Relaxed point defects in CsLu2CuSe3Te (Cmc21)

Each is one defect in a periodic cell, named by the atoms that it adds and removes. Nearby atoms may have rearranged, and its site needn't be the most stable one. Unless it was free, the lattice is the bulk crystal's, which may come from another functional.

One Te vacancy (Cs10Cu10Lu20Se30Te9), relaxed in r2SCAN+rVV10:
79
Lattice="-10.2846 -7.241 0 20.5693 0 0 0 0 14.5969" pbc="T T T"
Lu -1.978 -1.874 0.88
Lu 1.978 -1.874 0.88
Lu 6.161 -1.858 0.888
Lu 10.285 -1.903 0.878
Lu 14.409 -1.858 0.888
Te -4.104 -3.851 1.565
Te 4.104 -3.851 1.565
Te 8.216 -3.882 1.562
Te 12.354 -3.882 1.562
Cu 0 -2.486 2.653
Se 2.013 -1.24 3.59
Se 18.556 -1.24 3.59
Se 6.212 -1.07 3.569
Se 10.285 -1.123 3.56
Se 14.357 -1.07 3.569
Cs -1.932 -5.591 3.673
Cs 1.932 -5.591 3.673
Cu 4.17 -2.372 3.708
Cu 8.231 -2.408 3.696
Cu 12.338 -2.408 3.696
Cu 16.399 -2.372 3.708
Cs -6.205 -5.738 3.836
Cs 6.205 -5.738 3.836
Cs 10.285 -5.742 3.847
Se -4.12 -3.681 5.766
Se 0 -3.673 5.762
Se 4.12 -3.681 5.766
Se 8.23 -3.653 5.777
Se 12.339 -3.653 5.777
Lu 6.171 -1.863 6.229
Lu 14.399 -1.863 6.229
Lu 10.285 -1.85 6.231
Lu -2.058 -1.894 6.263
Lu 2.058 -1.894 6.263
Se -6.175 -7.211 7.231
Se -2.06 -7.181 7.174
Se 2.06 -7.181 7.174
Se 6.175 -7.211 7.231
Se 10.285 -7.21 7.236
Lu 0 -5.332 8.039
Lu -4.121 -5.378 8.144
Lu 4.121 -5.378 8.144
Lu 8.229 -5.376 8.159
Lu 12.34 -5.376 8.159
Te -2.062 -3.387 8.891
Te 2.062 -3.387 8.891
Te 6.166 -3.367 8.858
Te 10.285 -3.364 8.852
Te 14.403 -3.367 8.858
Se 0 -6.13 10.843
Se -8.228 -6.119 10.86
Se -4.107 -6.105 10.887
Se 4.107 -6.105 10.887
Se 8.228 -6.119 10.86
Cu -6.173 -4.831 11.007
Cu 6.173 -4.831 11.007
Cu 10.285 -4.831 10.995
Cu -2.042 -4.832 11.063
Cu 2.042 -4.832 11.063
Cs 8.216 -1.55 11.141
Cs 12.353 -1.55 11.141
Cs 0 -1.551 11.156
Cs 4.096 -1.555 11.187
Cs 16.473 -1.555 11.187
Se 6.166 -3.578 13.089
Se 10.285 -3.575 13.075
Se 14.403 -3.578 13.089
Se -1.966 -3.638 13.205
Se 1.966 -3.638 13.205
Lu 0 -5.515 13.451
Lu 8.231 -5.379 13.532
Lu 12.339 -5.379 13.532
Lu -4.135 -5.385 13.565
Lu 4.135 -5.385 13.565
Se 0 -0.005 14.462
Se 4.109 -0.031 14.54
Se 16.461 -0.031 14.54
Se 8.246 -0.037 14.554
Se 12.323 -0.037 14.554
